Relaxed point defects in Y2Bi2O7 (P21)

Each is one defect in a periodic cell, named by the atoms that it adds and removes. Nearby atoms may have rearranged, and its site needn't be the most stable one. Unless it was free, the lattice is the bulk crystal's, which may come from another functional.

Sr in place of one Y atom (Bi16O56SrY15, charge +1), loosely relaxed in r2SCAN:
88
Lattice="8.4072 -5.5558 0.0076 8.4072 5.5558 0.0076 -1.9939 0 13.7025" pbc="T T T"
O 11.749 1.939 0.184
O 3.242 1.524 0.389
Y 0.926 0.112 0.617
Y 9.271 0.053 0.644
O 7.344 1.303 1.024
O 7.33 -4.248 1.061
O 7.762 4.129 1.286
O 7.75 -1.428 1.372
Y 14.231 -0.254 1.786
Y 5.796 -0.194 1.762
O 10.768 -1.152 1.889
O 2.296 -1.131 1.952
Bi 11.719 2.61 2.108
Bi 11.695 -3.017 2.156
O 9.853 1.511 2.365
O 9.779 -4.049 2.457
O 5.237 -2.203 2.605
O 5.249 3.277 2.608
Bi 7.923 2.494 2.842
Bi 7.869 -3.064 2.883
O 12.587 0.891 2.953
O 4.164 0.836 3.068
O 15.014 0.548 3.839
O 6.66 0.594 3.774
Bi 2.356 -0.26 4.016
Bi 10.808 -0.25 3.986
O 3.079 -2.413 4.318
O 11.484 -2.442 4.322
O 8.948 -1.614 4.522
O 8.912 3.924 4.546
Y 5.087 -3.388 4.793
Y 5.077 2.129 4.812
O 9.062 1.025 5.121
O 9.003 -4.523 5.226
Bi 7.544 -0.338 5.451
Bi 7.527 5.198 5.5
O 5.769 -1.41 5.736
O 5.78 4.089 5.752
O 11.996 1.115 6.032
Y 10.196 -2.99 6.197
O 3.558 1.139 6.174
Y 10.216 2.51 6.199
O 6.438 1.224 6.528
O 6.42 -4.336 6.605
O 8.333 -1.568 7.14
O 8.434 4.017 7.17
Y 4.684 -0.15 7.521
Y 13.006 -0.212 7.475
O 11.236 -1.582 7.595
O 2.946 -1.939 7.88
O 9.006 1.342 7.93
O 9.047 -4.218 8.099
Bi 7.278 -3.133 8.226
Bi 7.28 2.457 8.203
O 5.582 -1.914 8.476
O 5.787 3.832 8.552
Y 9.705 -0.581 8.832
Y 1.313 -0.683 8.93
O 5.924 1.123 9.131
O 11.653 0.653 9.221
O 5.809 -4.332 9.298
O 3.308 0.349 9.376
Bi 4.053 -2.971 9.62
Bi 4.052 2.561 9.655
O 8.096 -2.033 9.828
O 8.178 3.344 9.912
O 10.749 -1.776 10.535
O 2.373 -2.06 10.589
Bi 6.964 -0.281 10.922
Bi 6.908 5.318 10.923
O 4.988 -1.408 11.077
O 9.498 0.499 11.128
O 1.155 0.198 11.161
O 4.964 4.33 11.261
Bi 3.185 -0.242 11.522
Bi 11.493 -0.154 11.604
O 4.057 1.655 11.742
O 12.481 1.678 11.664
Y 8.94 2.573 11.947
Sr 9.105 -2.996 11.995
O 6.917 -4.258 12.457
O 7.06 1.388 12.482
O 7.254 -1.448 12.716
O 7.399 4.078 12.679
Y 5.388 -2.672 13.137
Y 5.451 2.875 13.111
O 3.49 -1.058 13.382
O 11.601 -1.008 13.459

Sr in place of one Y atom (Bi16O56SrY15, atomic moments summing to 0.9 μB), loosely relaxed in r2SCAN:
88
Lattice="8.4072 -5.5558 0.0076 8.4072 5.5558 0.0076 -1.9939 0 13.7025" pbc="T T T"
O 3.249 1.824 0.221
O 11.616 1.823 0.236
Y 0.93 0.067 0.609
Y 9.355 0.085 0.591
O 7.379 -4.269 1.045
O 7.396 1.286 1.035
O 7.808 -1.438 1.311
O 7.804 4.113 1.319
Y 5.857 -0.232 1.771
Y 14.263 -0.241 1.782
O 2.354 -1.119 1.907
O 10.778 -1.108 1.903
Bi 11.725 -2.958 2.117
Bi 11.729 2.602 2.117
O 9.844 -4.033 2.385
O 9.851 1.494 2.401
O 5.274 -2.24 2.599
O 5.275 3.303 2.608
Bi 7.925 -3.073 2.868
Bi 7.94 2.47 2.873
O 4.176 0.867 2.958
O 12.597 0.877 2.966
O 6.634 0.592 3.795
O 15.028 0.559 3.819
Bi 2.402 -0.234 4.014
Bi 10.777 -0.23 3.99
O 3.078 -2.439 4.283
O 11.49 -2.419 4.297
O 8.943 -1.585 4.468
O 8.929 3.936 4.563
Y 5.068 -3.421 4.812
Y 5.084 2.145 4.797
O 9.025 -4.502 5.106
O 9.023 1.032 5.12
Bi 7.525 -0.35 5.47
Bi 7.535 5.225 5.492
O 5.75 -1.438 5.683
O 5.786 4.091 5.781
O 3.563 1.066 5.999
Y 10.217 -3.033 6.185
O 11.962 1.141 6.16
Y 10.178 2.576 6.2
O 6.425 -4.336 6.539
O 6.417 1.22 6.554
O 8.365 -1.646 7.046
O 8.324 4.1 7.196
Y 4.599 -0.225 7.483
Y 13.056 -0.215 7.529
O 2.807 -1.583 7.586
O 11.481 -1.922 7.702
O 9.022 1.492 7.914
O 9.062 -4.203 7.984
Bi 7.281 -3.127 8.212
Bi 7.254 2.478 8.21
O 5.79 -1.733 8.523
O 5.763 3.827 8.686
Y 1.314 -0.621 8.897
Sr 9.67 -0.629 8.898
O 5.895 -4.41 9.148
O 5.831 1.202 9.186
O 3.294 0.455 9.361
O 11.829 0.326 9.466
Bi 4.057 -3.053 9.701
Bi 4.019 2.572 9.66
O 8.17 3.369 9.923
O 8.037 -2.313 10.006
O 2.259 -1.9 10.724
O 10.72 -2.017 10.786
Bi 6.899 -0.325 10.853
Bi 6.909 5.249 10.866
O 1.148 0.504 11.133
O 4.989 -1.274 11.276
O 9.601 0.486 11.29
O 5.008 4.224 11.274
Bi 3.117 -0.181 11.592
Bi 11.557 -0.213 11.59
O 4.131 1.631 11.741
O 12.532 1.64 11.784
Y 8.976 2.536 11.946
Y 8.953 -3.035 11.951
O 7.037 1.333 12.407
O 7.038 -4.225 12.46
O 7.412 -1.483 12.674
O 7.428 4.057 12.688
Y 5.467 -2.702 13.127
Y 5.467 2.861 13.123
O 3.274 -0.984 13.469
O 11.75 -1.007 13.47

Sr in place of one Y atom (Bi16O56SrY15, charge +3), loosely relaxed in r2SCAN:
88
Lattice="8.4072 -5.5558 0.0076 8.4072 5.5558 0.0076 -1.9939 0 13.7025" pbc="T T T"
O 11.773 1.772 0.247
O 3.141 1.937 0.255
Y 9.282 0.085 0.65
Sr 1.209 0.111 0.657
O 7.31 -4.168 1.029
O 7.283 1.236 1.056
O 7.778 4.06 1.347
O 7.745 -1.437 1.365
Y 14.296 -0.263 1.726
Y 5.669 -0.251 1.828
O 3.093 -1.033 1.861
O 10.753 -1.008 1.951
Bi 11.781 2.533 2.149
Bi 11.653 -2.85 2.16
O 9.839 1.636 2.333
O 9.758 -3.882 2.619
O 5.212 3.385 2.622
Bi 7.78 -3.034 2.738
O 5.631 -2.337 2.826
Bi 7.868 2.478 2.837
O 12.663 0.846 3.044
O 4.12 1.028 3.048
O 6.874 -4.706 3.776
O 6.531 0.558 3.827
Bi 2.489 -0.22 4.135
Bi 10.891 -0.164 4.068
O 3.139 -2.457 4.296
O 11.473 -2.279 4.415
O 8.492 -1.916 4.381
O 8.946 3.895 4.489
Y 5.079 2.203 4.82
Y 5.139 -3.4 4.906
O 9.056 0.812 5.254
O 0.81 0.842 5.364
Bi 7.416 -0.401 5.458
O 5.762 4.279 5.53
Bi 7.599 5.2 5.49
O 5.654 -1.43 5.817
O 3.563 1.054 6.029
O 11.944 1.064 6.058
Y 10.207 -2.984 6.207
Y 10.163 2.516 6.182
O 6.425 1.228 6.535
O 6.472 -4.35 6.617
O 8.365 -1.546 7.109
O 8.352 3.959 7.141
Y 4.614 -0.283 7.525
Y 13.007 -0.253 7.506
O 2.81 -1.688 7.609
O 11.227 -1.647 7.626
O 9.17 -4.129 8.056
O 9.062 1.447 8.145
Bi 7.36 -3.159 8.248
Bi 7.227 2.402 8.187
O 5.596 3.578 8.286
O 5.69 -2.019 8.53
Y 1.274 -0.613 8.834
Y 9.731 -0.626 8.894
O 5.903 1.083 9.197
O 6.349 -4.784 9.289
O 3.268 0.316 9.425
O 11.776 0.339 9.394
Bi 3.884 -2.997 9.689
Bi 3.978 2.486 9.652
O 8.162 -2.093 9.894
O 7.962 3.64 9.92
O 2.161 -1.944 10.681
O 10.652 -1.926 10.731
Bi 6.863 -0.288 10.9
Bi 6.939 5.223 10.972
O 1.005 0.474 11.133
O 9.572 0.49 11.128
O 4.912 -1.294 11.192
O 5.056 4.261 11.179
Bi 3.054 -0.209 11.577
Bi 11.553 -0.214 11.56
O 4.015 1.623 11.782
O 12.413 1.656 11.774
Y 8.941 -2.972 11.922
Y 9.002 2.457 12.01
O 6.962 -4.193 12.186
O 7.042 1.341 12.488
O 7.415 4.004 12.595
O 7.338 -1.533 12.725
Y 5.34 -2.638 13.054
Y 5.381 2.848 13.149
O 3.369 -1.061 13.429
O 11.852 -1.043 13.419

Sr in place of one Y atom (Bi16O56SrY15, charge +2, atomic moments summing to 0.9 μB), loosely relaxed in r2SCAN:
88
Lattice="8.4072 -5.5558 0.0076 8.4072 5.5558 0.0076 -1.9939 0 13.7025" pbc="T T T"
O 11.716 1.773 0.231
O 3.152 1.926 0.264
Sr 1.222 0.094 0.615
Y 9.297 0.098 0.629
O 7.31 -4.173 1.036
O 7.29 1.234 1.066
O 7.781 -1.446 1.372
O 7.783 4.058 1.362
Y 14.309 -0.267 1.744
O 3.118 -1.027 1.847
Y 5.676 -0.271 1.828
O 10.75 -1.008 1.957
Bi 11.772 2.534 2.134
Bi 11.648 -2.857 2.16
O 9.834 1.638 2.336
O 9.761 -3.898 2.608
O 5.202 3.39 2.648
Bi 7.79 -3.043 2.741
O 5.657 -2.337 2.839
Bi 7.858 2.469 2.849
O 12.666 0.854 3.024
O 4.12 1.024 3.04
O 6.865 -4.73 3.783
O 6.52 0.552 3.832
Bi 2.486 -0.226 4.131
Bi 10.885 -0.166 4.069
O 3.131 -2.463 4.275
O 11.451 -2.282 4.419
O 8.502 -1.911 4.381
O 8.943 3.891 4.5
Y 5.07 2.204 4.815
Y 5.125 -3.409 4.898
O 9.042 0.81 5.194
O 0.8 0.844 5.344
Bi 7.409 -0.399 5.47
Bi 7.594 5.195 5.509
O 5.756 4.255 5.564
O 5.646 -1.436 5.803
O 3.546 1.065 6.004
O 11.938 1.068 6.062
Y 10.186 -3 6.214
Y 10.15 2.506 6.184
O 6.407 1.242 6.534
O 6.461 -4.356 6.594
O 8.371 -1.572 7.094
O 8.359 3.957 7.146
O 2.801 -1.662 7.547
Y 4.586 -0.25 7.527
Y 12.99 -0.244 7.524
O 11.222 -1.659 7.613
O 9.048 1.368 8.035
O 9.062 -4.207 8.08
Bi 7.299 -3.134 8.241
Bi 7.247 2.4 8.202
O 5.704 3.71 8.407
O 5.745 -1.837 8.533
Y 1.316 -0.666 8.868
Y 9.722 -0.643 8.892
O 5.889 1.122 9.196
O 5.966 -4.481 9.279
O 3.289 0.322 9.412
O 11.718 0.331 9.407
Bi 4.003 -3.043 9.697
Bi 4.009 2.501 9.689
O 8.169 -2.135 9.896
O 8.087 3.456 9.899
O 2.224 -1.959 10.697
O 10.638 -1.938 10.748
Bi 6.899 -0.283 10.883
Bi 6.873 5.236 10.902
O 9.534 0.485 11.132
O 4.971 -1.321 11.191
O 1.127 0.468 11.213
O 4.983 4.253 11.221
Bi 3.118 -0.23 11.575
Bi 11.513 -0.213 11.58
O 4.083 1.61 11.771
O 12.447 1.635 11.774
Y 8.946 -2.998 11.924
Y 8.968 2.499 11.957
O 6.973 -4.172 12.225
O 7.03 1.332 12.472
O 7.382 3.988 12.581
O 7.375 -1.502 12.718
Y 5.395 -2.651 13.05
Y 5.415 2.861 13.136
O 3.443 -1.069 13.436
O 11.8 -1.023 13.455

One O vacancy (Bi16O55Y16), relaxed in r2SCAN:
87
Lattice="8.4072 -5.5558 0.0076 8.4072 5.5558 0.0076 14.8206 0 13.7176" pbc="T T T"
O 11.592 1.791 0.221
O 11.391 -3.755 0.315
Y 1.024 0.134 0.6
Y 9.344 0.11 0.564
O 7.412 1.345 1.023
O 15.862 1.323 0.988
O 7.723 -1.351 1.1
O 7.858 4.149 1.374
Y 5.855 -0.169 1.711
Y 14.341 -0.219 1.833
O 10.614 -1.186 1.961
O 10.818 4.438 1.955
Bi 11.766 2.573 2.075
Bi 11.647 -2.969 2.183
O 9.871 1.555 2.391
O 13.588 -2.224 2.544
O 13.695 3.304 2.494
O 9.79 -4.093 2.579
Bi 7.872 -2.973 2.735
Bi 7.994 2.514 2.907
O 12.577 -4.681 2.998
O 12.578 0.848 2.964
O 6.651 0.507 3.803
O 15.169 0.839 3.756
Bi 19.261 -0.346 3.989
Bi 10.815 -0.234 4.038
O 11.511 -2.409 4.337
O 11.585 3.183 4.274
O 17.44 -1.656 4.456
O 8.899 -1.765 4.67
Y 13.533 -3.371 4.835
Y 13.532 2.162 4.821
O 9.031 0.984 5.123
Bi 7.535 -0.373 5.5
O 14.251 -1.362 5.628
Bi 16.037 -0.266 5.571
O 14.155 4.155 5.754
O 11.95 1.08 5.993
Y 18.599 -3.026 6.194
O 20.433 1.259 6.21
Y 18.669 2.624 6.268
O 14.88 -4.34 6.568
O 14.681 1.422 6.635
O 16.88 -1.726 7.204
O 16.758 4.041 7.233
O 11.213 -1.559 7.539
Y 13.065 -0.196 7.478
Y 21.458 -0.209 7.532
O 19.675 -1.61 7.552
O 17.395 1.278 7.75
O 17.467 -4.279 8.029
Bi 15.732 -3.144 8.232
Bi 15.663 2.463 8.218
O 14.219 -1.765 8.478
O 22.618 -1.702 8.687
Y 18.161 -0.655 8.865
Y 18.153 4.927 8.946
O 14.333 1.177 9.248
O 22.712 1.199 9.235
O 11.781 0.33 9.405
O 20.149 0.374 9.412
Bi 20.848 -3.047 9.689
Bi 20.897 2.549 9.719
O 16.594 -2.226 9.926
O 16.673 3.253 9.873
O 19.081 -1.882 10.735
O 19.081 3.678 10.81
Bi 15.34 -0.292 10.85
Bi 23.708 -0.272 10.853
O 17.977 0.551 11.075
O 26.461 0.574 11.165
O 21.836 4.287 11.287
O 21.807 -1.188 11.376
Bi 28.378 -0.172 11.623
Bi 19.914 -0.144 11.576
O 20.924 -3.889 11.764
O 20.896 1.684 11.791
Y 17.4 -2.981 11.933
Y 17.405 2.543 11.937
O 15.475 1.334 12.386
O 23.845 1.357 12.38
O 24.305 -1.471 12.649
O 24.268 4.091 12.729
Y 22.362 -2.703 13.042
Y 22.297 2.915 13.152
O 28.608 -0.915 13.504
O 19.833 -0.808 13.477

One interstitial H atom (Bi8HO28Y8, net moment 1 μB), relaxed in r2SCAN with the lattice free:
45
Lattice="0.0374 -5.5239 -0.0245 -8.3693 0.0583 -0.1528 10.1978 -11.1782 -13.8578" pbc="T T T"
O 7.135 -12.906 -13.545
Y 2.918 -10.939 -13.455
O 1.064 -15.332 -12.872
O 1.443 -12.527 -12.576
Bi 5.487 -13.919 -12.463
O 4.425 -12.206 -12.511
Y 7.983 -11.378 -11.829
O 3.628 -9.395 -11.654
O 6.41 -9.87 -11.378
Bi 1.85 -14.112 -11.011
O 6.524 -12.84 -10.838
O 0.233 -10.497 -10.029
Bi 4.653 -11.486 -9.921
O 2.649 -12.555 -9.563
Y -1.334 -8.769 -9.357
O 2.763 -9.989 -8.765
Bi 1.297 -11.365 -8.396
O 5.564 -10.146 -8.326
O 5.302 -7.385 -8.344
O -0.312 -7.143 -8.238
O -0.096 -9.96 -7.352
Y 3.983 -8.838 -7.257
Y -2.026 -6.037 -6.927
O 2.035 -7.113 -6.721
O 2.374 -9.795 -5.921
Bi 0.695 -8.66 -5.782
O -3.601 -7.365 -5.82
O -3.383 -4.624 -5.676
O -0.994 -7.516 -5.535
Y 3.18 -6.111 -4.861
O -0.449 -4.44 -4.467
Bi -2.587 -8.588 -4.344
O 1.448 -7.567 -4.062
O -5.95 -4.979 -3.212
O -4.32 -7.378 -3.129
Bi 0.336 -5.808 -2.918
Y -6.122 -3.016 -2.278
O -1.679 -6.638 -2.112
H -1.675 -4.543 -1.82
O -2.474 -4.054 -1.575
Bi -3.661 -6.044 -1.515
O 0.361 -4.218 -1.411
O -7.416 -1.397 -1.278
Y -0.989 -2.622 -0.433
O -5.337 -3.757 -0.304
